Relaxed structures: Pm-3m ZrRh3(111) on R-3m Sb(0001)

4 cells of ZrRh3(111) on 7 of Sb(0001), with [1-10] along [41-50]; the film is strained by +3.3% and +3.3% in the plane and −1.8% along its normal. The learned potential PET-MAD placed the film on the substrate, for up to three pairs of terminations. DFT then relaxed up to 6 Å on each side of the interface, with the rest of the substrate held and the rest of the film rigid, and the same atoms of each slab alone.

The interface (72 Rh, 56 Sb and 24 Zr atoms), relaxed in r2SCAN+rVV10:
152
Lattice="-2.1648 11.2488 0 -8.6593 -7.4992 0 0 0 40.32" pbc="T T F"
Sb -8.659 -7.494 7.076
Sb -6.494 -3.744 7.076
Sb -8.659 0.005 7.076
Sb -4.329 0.005 7.076
Sb -6.494 3.755 7.076
Sb -2.164 3.755 7.076
Sb -4.329 7.504 7.076
Sb -8.656 -2.495 8.577
Sb -4.327 -2.495 8.577
Sb -6.492 1.255 8.577
Sb -2.162 1.255 8.577
Sb -8.656 5.004 8.577
Sb -4.327 5.004 8.577
Sb -2.162 8.754 8.577
Sb -8.654 -4.996 10.897
Sb -6.49 -1.246 10.897
Sb -2.16 -1.246 10.897
Sb -8.654 2.503 10.897
Sb -4.325 2.503 10.897
Sb -6.49 6.253 10.897
Sb -2.16 6.253 10.897
Sb -6.495 -3.75 12.386
Sb -8.659 0 12.386
Sb -4.33 0 12.386
Sb 0 0 12.386
Sb -6.495 3.75 12.386
Sb -2.165 3.75 12.386
Sb -4.33 7.499 12.386
Sb -8.659 -2.5 14.648
Sb -4.33 -2.5 14.648
Sb -6.495 1.25 14.648
Sb -2.165 1.25 14.648
Sb -8.659 5 14.648
Sb -4.33 5 14.648
Sb -2.165 8.749 14.648
Sb -8.642 -5.026 16.234
Sb -6.496 -1.305 16.199
Sb -2.119 -1.245 16.171
Sb -8.686 2.536 16.225
Sb -4.391 2.547 16.163
Sb -6.498 6.221 16.219
Sb -2.164 6.247 16.158
Sb -4.274 0.089 17.96
Sb -6.616 3.684 18.198
Sb -0.079 0.007 18.279
Sb -6.22 -3.855 18.382
Sb -2.39 1.324 19.824
Sb -2.893 4.172 19.81
Sb -4.87 -1.807 19.993
Sb -5.673 1.454 20.017
Sb -8.074 -0.855 20.093
Sb -8.766 4.786 20.131
Sb -4.174 8.381 20.078
Sb -8.591 -3.914 20.277
Sb -9.809 1.707 20.278
Sb -5.61 5.518 20.298
Rh -6.148 -0.515 21.941
Rh -3.332 -1.557 22.099
Rh -3.894 1.375 22.097
Rh -4.378 4.097 22.123
Rh -1.778 3.17 22.172
Rh -2.823 8.814 22.235
Rh -7.671 -5.265 22.266
Rh -8.228 -2.347 22.268
Rh -8.778 0.375 22.298
Rh -9.301 3.267 22.259
Rh -7.198 5.095 22.257
Rh -4.933 7.014 22.257
Zr -5.572 -3.407 22.44
Zr -1.162 0.34 22.405
Zr -2.266 6.021 22.37
Zr -6.683 2.369 22.515
Rh -3.894 -3.033 24.448
Rh -6.608 -2.072 24.441
Zr -4.433 -0.212 24.373
Rh -2.285 1.636 24.426
Rh -4.948 2.577 24.441
Rh -2.814 4.448 24.436
Rh -8.24 -6.793 24.503
Rh -6.072 -4.912 24.511
Zr -8.801 -3.986 24.483
Rh -9.319 -1.169 24.492
Rh -1.756 -1.185 24.451
Rh -7.138 0.678 24.457
Zr -9.854 1.661 24.532
Rh -7.713 3.563 24.545
Zr -5.496 5.375 24.48
Rh -3.343 7.26 24.478
Rh -7.148 -3.65 26.686
Rh -4.977 -1.777 26.667
Zr -7.686 -0.857 26.721
Rh -2.836 0.077 26.664
Rh -5.514 1.003 26.666
Rh -8.212 1.943 26.702
Rh -0.677 1.956 26.689
Zr -3.362 2.886 26.706
Rh -6.05 3.826 26.691
Zr -8.787 4.776 26.743
Rh -1.199 4.761 26.688
Rh -3.9 5.694 26.686
Rh -6.603 6.65 26.686
Rh -1.74 7.582 26.702
Zr -4.449 8.513 26.715
Rh -2.301 10.389 26.697
Rh -7.692 -5.237 28.903
Zr -5.527 -3.362 28.903
Rh -8.233 -2.424 28.903
Rh -3.362 -1.487 28.903
Rh -6.068 -0.549 28.903
Rh -8.774 0.388 28.903
Zr -1.198 0.388 28.903
Rh -3.904 1.325 28.903
Zr -6.61 2.263 28.903
Rh -9.316 3.2 28.903
Rh -1.739 3.2 28.903
Rh -4.445 4.138 28.903
Rh -7.151 5.075 28.903
Zr -2.28 6.012 28.903
Rh -4.986 6.95 28.903
Rh -2.821 8.824 28.903
Rh -8.222 -6.796 31.129
Rh -6.073 -4.935 31.128
Zr -8.78 -3.984 31.127
Rh -3.893 -3.046 31.129
Rh -6.617 -2.103 31.127
Rh -9.305 -1.172 31.129
Rh -1.744 -1.185 31.128
Zr -4.451 -0.235 31.127
Rh -7.156 0.69 31.128
Zr -9.863 1.64 31.127
Rh -2.288 1.647 31.127
Rh -4.975 2.578 31.129
Rh -7.7 3.522 31.127
Rh -2.826 4.439 31.128
Zr -5.533 5.39 31.127
Rh -3.37 7.271 31.127
Zr -7.689 -0.861 33.232
Zr -3.359 2.888 33.232
Zr -8.771 4.763 33.232
Zr -4.441 8.513 33.232
Rh -7.164 -3.677 33.275
Rh -4.979 -1.79 33.274
Rh -2.834 0.072 33.275
Rh -5.517 1.002 33.276
Rh -8.246 1.947 33.275
Rh -0.65 1.96 33.274
Rh -6.062 3.835 33.274
Rh -1.187 4.752 33.276
Rh -3.917 5.697 33.275
Rh -6.599 6.627 33.276
Rh -1.732 7.584 33.274
Rh -2.269 10.376 33.276

The strained slab of Pm-3m ZrRh3(111) alone (72 Rh and 24 Zr atoms), relaxed in r2SCAN+rVV10:
96
Lattice="-2.1648 11.2488 0 -8.6593 -7.4992 0 0 0 24" pbc="T T F"
Rh -7.694 -5.204 6.519
Rh -8.228 -2.409 6.513
Rh -3.365 -1.454 6.519
Rh -6.048 -0.525 6.519
Rh -8.777 0.421 6.519
Rh -3.899 1.341 6.513
Rh -9.311 3.216 6.513
Rh -1.718 3.224 6.519
Rh -4.447 4.171 6.519
Rh -7.13 5.099 6.519
Rh -4.981 6.965 6.513
Rh -2.8 8.849 6.519
Zr -5.52 -3.345 6.578
Zr -1.191 0.404 6.578
Zr -6.602 2.279 6.578
Zr -2.273 6.029 6.578
Rh -8.245 -6.783 8.662
Rh -6.057 -4.888 8.663
Zr -8.768 -3.962 8.659
Rh -3.915 -3.033 8.662
Rh -6.592 -2.106 8.662
Rh -9.327 -1.158 8.662
Rh -1.727 -1.138 8.663
Zr -4.439 -0.213 8.659
Rh -7.14 0.736 8.663
Rh -2.262 1.644 8.662
Zr -9.851 1.662 8.659
Rh -4.997 2.592 8.662
Rh -7.674 3.518 8.662
Rh -2.81 4.486 8.663
Zr -5.521 5.412 8.659
Rh -3.345 7.268 8.662
Rh -7.139 -3.652 10.882
Rh -4.978 -1.775 10.881
Zr -7.685 -0.836 10.918
Rh -2.81 0.097 10.882
Rh -5.524 1.038 10.882
Rh -8.222 1.972 10.882
Rh -0.649 1.975 10.881
Zr -3.355 2.914 10.918
Rh -6.061 3.85 10.881
Zr -8.767 4.788 10.918
Rh -1.195 4.787 10.882
Rh -3.892 5.722 10.882
Rh -6.607 6.662 10.882
Rh -1.731 7.599 10.881
Zr -4.437 8.538 10.918
Rh -2.277 10.412 10.882
Rh -7.687 -5.218 13.103
Zr -5.522 -3.343 13.103
Rh -8.229 -2.406 13.103
Rh -3.358 -1.469 13.103
Rh -6.064 -0.531 13.103
Rh -8.77 0.406 13.103
Zr -1.193 0.406 13.103
Rh -3.899 1.343 13.103
Zr -6.605 2.281 13.103
Rh -9.311 3.218 13.103
Rh -1.734 3.218 13.103
Rh -4.44 4.156 13.103
Rh -7.146 5.093 13.103
Zr -2.275 6.03 13.103
Rh -4.981 6.968 13.103
Rh -2.817 8.843 13.103
Rh -8.217 -6.778 15.328
Rh -6.069 -4.916 15.327
Zr -8.775 -3.966 15.327
Rh -3.888 -3.028 15.328
Rh -6.613 -2.084 15.327
Rh -9.3 -1.153 15.328
Rh -1.739 -1.167 15.327
Zr -4.446 -0.216 15.327
Rh -7.151 0.708 15.327
Zr -9.858 1.658 15.327
Rh -2.283 1.665 15.327
Rh -4.97 2.596 15.328
Rh -7.695 3.54 15.327
Rh -2.821 4.458 15.327
Zr -5.528 5.408 15.327
Rh -3.366 7.29 15.327
Zr -7.684 -0.843 17.431
Zr -3.354 2.907 17.431
Zr -8.766 4.781 17.431
Zr -4.437 8.531 17.431
Rh -7.159 -3.659 17.474
Rh -4.975 -1.771 17.474
Rh -2.83 0.091 17.474
Rh -5.512 1.02 17.475
Rh -8.242 1.965 17.474
Rh -0.645 1.978 17.474
Rh -6.057 3.853 17.474
Rh -1.182 4.77 17.475
Rh -3.912 5.715 17.474
Rh -6.594 6.645 17.475
Rh -1.728 7.603 17.474
Rh -2.265 10.395 17.475
